Relaxed crystal structures

Sc2O2Te (I4/mmm), relaxed in r2SCAN+rVV10:
{"group": "I4/mmm", "cell": {"a": 3.702, "c": 11.708}, "sites": [["Sc", "4e", 0, 0, 0.3331], ["Te", "2a", 0, 0, 0], ["O", "4d", 0, 0.5, 0.25]]}

KSc2Sb2 (I4/mmm), relaxed in r2SCAN+rVV10:
{"group": "I4/mmm", "cell": {"a": 4.815, "c": 14.249}, "sites": [["K", "2a", 0, 0, 0], ["Sc", "4d", 0, 0.5, 0.25], ["Sb", "4e", 0, 0, 0.3609]]}

CsSc2As2 (I4/mmm), relaxed in r2SCAN+rVV10:
{"group": "I4/mmm", "cell": {"a": 4.653, "c": 14.663}, "sites": [["Cs", "2a", 0, 0, 0], ["Sc", "4d", 0, 0.5, 0.25], ["As", "4e", 0, 0, 0.3407]]}

CsSc2Te2 (I4/mmm), relaxed in r2SCAN:
{"group": "I4/mmm", "cell": {"a": 4.555, "c": 16.782}, "sites": [["Cs", "2a", 0, 0, 0], ["Sc", "4d", 0, 0.5, 0.25], ["Te", "4e", 0, 0, 0.3626]]}

BaSc2Ge2 (I4/mmm), relaxed in r2SCAN+rVV10:
{"group": "I4/mmm", "cell": {"a": 4.656, "c": 12.591}, "sites": [["Ba", "2a", 0, 0, 0], ["Sc", "4d", 0, 0.5, 0.25], ["Ge", "4e", 0, 0, 0.3646]]}

CsSc2Ge2 (I4/mmm), relaxed in r2SCAN+rVV10:
{"group": "I4/mmm", "cell": {"a": 4.882, "c": 13.499}, "sites": [["Cs", "2a", 0, 0, 0], ["Sc", "4d", 0, 0.5, 0.25], ["Ge", "4e", 0, 0, 0.342]]}

CsSc2Sb2 (I4/mmm), relaxed in r2SCAN+rVV10:
{"group": "I4/mmm", "cell": {"a": 4.872, "c": 15.377}, "sites": [["Cs", "2a", 0, 0, 0], ["Sc", "4d", 0, 0.5, 0.25], ["Sb", "4e", 0, 0, 0.3507]]}
